Relaxed structures: F-43m CuBr(110) on Pnma LaGaO3(100)

2 cells of CuBr(110) on 1 of LaGaO3(100), with [001] along [001]; the film is strained by −2.0% and −2.3% in the plane and +2.6% along its normal. The learned potential PET-MAD placed the film on the substrate, for up to three pairs of terminations. DFT then relaxed up to 6 Å on each side of the interface, with the rest of the substrate held and the rest of the film rigid, and the same atoms of each slab alone.

The interface (24 Br, 24 Cu, 14 Ga, 14 La and 42 O atoms), relaxed in r2SCAN+rVV10:
118
Lattice="5.5103 0 0 0 7.7711 0 0 0 56" pbc="T T F"
O 1.032 3.967 6.62
O 1.028 7.688 6.62
La 0.16 1.944 7.467
O 3.164 5.83 7.472
O 2.596 1.939 7.648
Ga 2.615 3.963 7.662
La 0.061 5.83 7.683
Ga 2.613 7.696 7.661
O 4.293 0.219 8.722
O 4.291 3.667 8.718
O 1.589 4.148 9.255
O 1.587 7.505 9.253
La 2.841 1.942 10.176
O 0.347 1.943 10.318
Ga 5.508 3.898 10.336
O 5.153 5.828 10.326
Ga 5.508 7.759 10.336
La 2.749 5.828 10.53
O 4.005 0.286 11.58
O 4.006 3.598 11.58
O 1.233 4.173 11.882
O 1.233 7.484 11.882
La 5.482 1.943 12.986
Ga 2.755 0 13.108
Ga 2.755 3.886 13.108
O 3.137 5.828 13.058
O 2.374 1.943 13.158
La 0.028 5.828 13.23
O 4.277 0.287 14.334
O 4.277 3.599 14.334
O 1.522 4.173 14.627
O 1.522 7.484 14.627
La 2.784 1.943 15.731
O 5.129 5.828 15.803
Ga 0 0 15.853
O 0.382 1.943 15.903
Ga 0 3.886 15.853
La 2.727 5.828 15.975
O 3.988 0.287 17.079
O 3.988 3.599 17.079
O 1.233 4.173 17.372
O 1.233 7.484 17.372
La 5.482 1.943 18.477
O 3.137 5.828 18.549
Ga 2.755 0 18.599
O 2.374 1.943 18.648
Ga 2.755 3.886 18.599
La 0.028 5.828 18.72
O 4.304 0.262 19.785
O 4.304 3.623 19.785
O 1.538 4.14 20.161
O 1.538 7.516 20.162
La 2.765 1.942 21.18
O 5.182 5.828 21.29
O 0.344 1.942 21.416
Ga 5.507 3.888 21.359
Ga 5.507 7.768 21.359
La 2.73 5.828 21.464
O 3.921 0.227 22.439
O 3.921 3.658 22.439
O 1.114 4.147 23.054
O 1.114 7.508 23.055
O 2.375 1.942 23.892
O 3.007 5.827 23.924
Ga 2.806 0.046 23.975
La 5.445 1.942 24.012
Ga 2.806 3.837 23.975
La 5.362 5.827 24.354
O 4.32 0.13 25.161
O 4.321 3.753 25.161
Cu 3.038 0.099 26.607
Cu 3.036 3.772 26.606
Br 1.429 1.934 26.937
Br 1.578 5.82 26.952
Cu 0.091 1.928 28.949
Br 4.164 3.872 28.861
Cu 0.1 5.814 28.879
Br 4.163 7.754 28.862
Cu 2.87 3.871 30.895
Br 1.398 5.802 30.93
Cu 2.869 7.732 30.895
Br 1.424 1.917 30.953
Cu 0.083 1.911 32.956
Br 4.144 3.856 32.958
Cu 0.083 5.797 32.956
Br 4.144 7.741 32.958
Br 1.389 1.913 34.997
Cu 2.838 3.854 34.995
Br 1.389 5.798 34.997
Cu 2.838 7.74 34.995
Cu 0.083 1.911 37.034
Br 4.144 3.856 37.037
Cu 0.083 5.797 37.034
Br 4.144 7.741 37.037
Br 1.389 1.913 39.076
Cu 2.838 3.854 39.073
Br 1.389 5.798 39.076
Cu 2.838 7.74 39.073
Cu 0.083 1.911 41.112
Br 4.144 3.856 41.115
Cu 0.083 5.797 41.112
Br 4.144 7.741 41.115
Br 1.389 1.913 43.154
Cu 2.838 3.854 43.152
Br 1.389 5.798 43.154
Cu 2.838 7.74 43.152
Br 4.342 3.863 45.022
Br 4.342 7.749 45.022
Cu 0.211 1.917 45.464
Cu 0.211 5.802 45.464
Br 1.861 1.939 47.151
Br 1.861 5.825 47.151
Cu 3.512 3.885 47.273
Cu 3.512 7.77 47.273
Cu 5.124 1.925 48.067
Cu 5.124 5.811 48.067
Br 4.536 3.869 49.388
Br 4.536 7.755 49.388

The strained slab of F-43m CuBr(110) alone (24 Br and 24 Cu atoms), relaxed in r2SCAN+rVV10:
48
Lattice="5.5103 0 0 0 7.7711 0 0 0 35.84" pbc="T T F"
Br 1.772 1.899 6.577
Br 1.764 5.787 6.579
Cu 2.392 3.843 7.872
Cu 2.389 7.724 7.877
Cu 0.786 1.906 8.709
Cu 0.767 5.789 8.709
Br 4.617 3.848 8.83
Br 4.616 7.735 8.834
Cu 2.925 3.837 10.471
Cu 2.924 7.722 10.477
Br 1.572 1.896 10.972
Br 1.57 5.778 10.968
Cu 0.059 1.887 12.831
Br 4.12 3.831 12.834
Cu 0.059 5.773 12.831
Br 4.12 7.717 12.834
Br 1.365 1.888 14.873
Cu 2.814 3.83 14.871
Br 1.365 5.774 14.873
Cu 2.814 7.715 14.871
Cu 0.059 1.887 16.91
Br 4.12 3.831 16.913
Cu 0.059 5.773 16.91
Br 4.12 7.717 16.913
Cu 2.814 3.83 18.949
Cu 2.814 7.715 18.949
Br 1.365 1.888 18.952
Br 1.365 5.774 18.952
Cu 0.059 1.887 20.988
Br 4.12 3.831 20.991
Cu 0.059 5.773 20.988
Br 4.12 7.717 20.991
Br 1.365 1.888 23.03
Cu 2.814 3.83 23.027
Br 1.365 5.774 23.03
Cu 2.814 7.715 23.027
Br 4.317 3.839 24.898
Br 4.317 7.724 24.898
Cu 0.187 1.892 25.34
Cu 0.187 5.778 25.34
Br 1.837 1.915 27.027
Br 1.837 5.8 27.027
Cu 3.488 3.86 27.149
Cu 3.488 7.746 27.149
Cu 5.1 1.901 27.943
Cu 5.1 5.786 27.943
Br 4.512 3.845 29.264
Br 4.512 7.731 29.264

The interface (24 Br, 24 Cu, 14 Ga, 14 La and 42 O atoms), relaxed in r2SCAN+rVV10:
118
Lattice="5.5103 0 0 0 7.7711 0 0 0 56" pbc="T T F"
O 4.745 7.749 6.52
O 1.026 3.901 6.566
La 0.128 1.846 7.548
O 2.537 1.768 7.473
O 2.949 5.832 7.512
Ga 3.117 7.728 7.502
Ga 2.582 3.889 7.585
La 0.034 5.755 7.602
O 4.255 3.638 8.531
O 1.3 7.517 8.902
O 4.018 0.18 9.124
O 1.591 4.049 9.214
La 2.779 1.924 10.208
O 5.134 5.769 10.245
O 0.307 1.94 10.299
Ga 0.008 3.883 10.328
Ga 5.49 7.729 10.317
La 2.716 5.895 10.361
O 3.98 3.593 11.5
O 4.046 0.281 11.648
O 1.233 4.173 11.828
O 1.233 7.484 11.828
La 5.482 1.943 12.932
O 3.137 5.828 13.004
Ga 2.755 0 13.054
O 2.374 1.943 13.104
Ga 2.755 3.886 13.054
La 0.028 5.828 13.176
O 4.277 0.287 14.28
O 4.277 3.599 14.28
O 1.522 4.173 14.573
O 1.522 7.484 14.573
La 2.784 1.943 15.677
O 5.129 5.828 15.749
Ga 0 0 15.799
O 0.382 1.943 15.849
Ga 0 3.886 15.799
La 2.727 5.828 15.921
O 3.988 0.287 17.025
O 3.988 3.599 17.025
O 1.233 4.173 17.319
O 1.233 7.484 17.319
La 5.482 1.943 18.423
Ga 2.755 0 18.545
Ga 2.755 3.886 18.545
O 3.137 5.828 18.495
O 2.374 1.943 18.594
La 0.028 5.828 18.666
O 4.358 3.659 19.681
O 1.378 7.51 19.902
O 4.126 0.256 19.962
O 1.571 4.146 20.119
La 2.752 1.944 21.221
Ga 0.044 0.041 21.309
Ga 0.012 3.909 21.296
La 2.767 5.876 21.331
O 5.223 5.873 21.305
O 0.312 1.981 21.353
O 3.88 3.761 22.265
O 1.567 7.645 22.468
O 4.334 0.205 22.98
O 1.183 4.153 22.977
O 2.534 2.04 23.907
Ga 2.939 3.929 23.892
Ga 2.657 0.066 24
O 2.998 5.891 23.969
La 0.091 2.003 24.069
La 5.496 5.929 24.133
O 4.52 3.867 24.91
O 1.159 0.011 25.136
Br 4.181 1.361 26.918
Cu 4.288 3.686 26.935
Cu 1.401 7.641 26.98
Br 4.738 5.935 27.265
Br 1.433 3.299 28.821
Cu 3.038 5.059 28.77
Cu 3.797 2.681 29.118
Br 1.919 7.309 29.166
Cu 0.159 3.378 30.841
Cu 0.262 7.184 30.848
Br 4.261 5.325 31.027
Br 4.319 1.371 31.061
Cu 2.894 1.448 33.004
Br 1.445 3.393 33.006
Cu 2.894 5.334 33.004
Br 1.445 7.278 33.006
Br 4.2 1.45 35.045
Cu 0.139 3.391 35.043
Br 4.2 5.335 35.045
Cu 0.139 7.277 35.043
Cu 2.894 1.448 37.082
Br 1.445 3.393 37.085
Cu 2.894 5.334 37.082
Br 1.445 7.278 37.085
Br 4.2 1.45 39.124
Cu 0.139 3.391 39.121
Br 4.2 5.335 39.124
Cu 0.139 7.277 39.121
Cu 2.894 1.448 41.16
Br 1.445 3.393 41.163
Cu 2.894 5.334 41.16
Br 1.445 7.278 41.163
Br 4.2 1.45 43.202
Cu 0.139 3.391 43.2
Br 4.2 5.335 43.202
Cu 0.139 7.277 43.2
Br 1.642 3.4 45.07
Br 1.642 7.286 45.07
Cu 3.022 1.454 45.512
Cu 3.022 5.339 45.512
Br 4.672 1.476 47.199
Br 4.672 5.362 47.199
Cu 0.812 3.422 47.321
Cu 0.812 7.307 47.321
Cu 2.425 1.462 48.115
Cu 2.425 5.348 48.115
Br 1.837 3.406 49.436
Br 1.837 7.292 49.436
